Relaxed point defects in MnNi7O8 (Fm-3m)

Each is one defect in a periodic cell, named by the atoms that it adds and removes. Nearby atoms may have rearranged, and its site needn't be the most stable one. Unless it was free, the lattice is the bulk crystal's, which may come from another functional.

One interstitial H atom (HMn2Ni14O16, net moment 7 μB), relaxed in r2SCAN+U with the lattice free:
33
Lattice="4.2024 0.0036 4.2853 4.2143 4.2107 -0.0088 8.406 12.6286 12.8658" pbc="T T T"
O 2.094 2.05 2.171
O 4.201 4.158 2.205
Ni 6.293 4.171 2.343
O 4.21 2.079 4.292
Ni 6.292 2.117 4.266
Ni 4.195 4.159 4.316
Mn 8.341 4.176 4.271
Ni 6.3 6.259 4.311
O 6.245 4.165 4.5
O 6.298 6.285 6.442
Ni 8.416 6.256 6.433
Ni 6.297 8.374 6.398
O 8.381 8.374 6.401
Ni 8.403 10.482 6.401
Ni 6.298 4.16 6.5
O 6.254 8.382 8.519
Mn 8.409 8.376 8.546
O 8.386 10.532 8.527
Ni 10.507 10.476 8.541
O 8.397 6.233 8.575
O 10.547 8.371 8.579
Ni 10.488 12.598 10.566
O 8.397 8.388 10.704
Ni 8.373 10.505 10.667
O 10.49 10.483 10.661
O 10.553 12.599 12.598
Ni 10.492 10.463 12.783
Ni 12.629 12.602 12.785
O 12.598 14.675 12.815
H 10.498 12.594 13.669
O 12.594 12.598 14.91
O 14.697 14.701 14.939
Ni 12.598 14.693 14.986
